Relaxed point defects in Ni (P63/mmc)

Each is one defect in a periodic cell, named by the atoms that it adds and removes. Nearby atoms may have rearranged, and its site needn't be the most stable one. Unless it was free, the lattice is the bulk crystal's, which may come from another functional.

One interstitial H atom (HNi32, net moment 22.5 μB), relaxed in r2SCAN with the lattice free:
33
Lattice="6.1259 2.1254 4.0827 6.1251 2.1259 -4.0816 -1.2215 6.3674 4.0816" pbc="T T T"
H 4.907 4.241 -2.042
Ni 4.905 2.795 -1
Ni 7.367 2.82 -1.019
Ni 6.159 4.965 -1
Ni 0.034 1.392 0.997
Ni 2.46 1.411 1.019
Ni 1.244 3.54 1.016
Ni 3.683 3.533 1.024
Ni 6.132 3.533 1.025
Ni 8.578 3.532 1.02
Ni 9.781 5.642 0.999
Ni 2.456 5.656 1.024
Ni 4.908 5.654 1.024
Ni 7.354 5.658 1.024
Ni 3.682 7.763 1.016
Ni 6.134 7.774 1.019
Ni 2.459 2.823 3.057
Ni 4.906 2.827 3.056
Ni 7.358 2.825 3.056
Ni 1.235 4.949 3.06
Ni 3.682 4.948 3.055
Ni 6.131 4.948 3.056
Ni 8.57 4.941 3.064
Ni 2.458 7.066 3.06
Ni 4.911 7.069 3.057
Ni 7.354 7.07 3.061
Ni 9.78 7.09 3.083
Ni 8.584 9.2 3.061
Ni 2.447 5.661 5.099
Ni 4.908 5.687 5.081
Ni 3.682 7.78 5.105
Ni 6.135 7.783 5.102
Ni 4.91 7.086 7.146
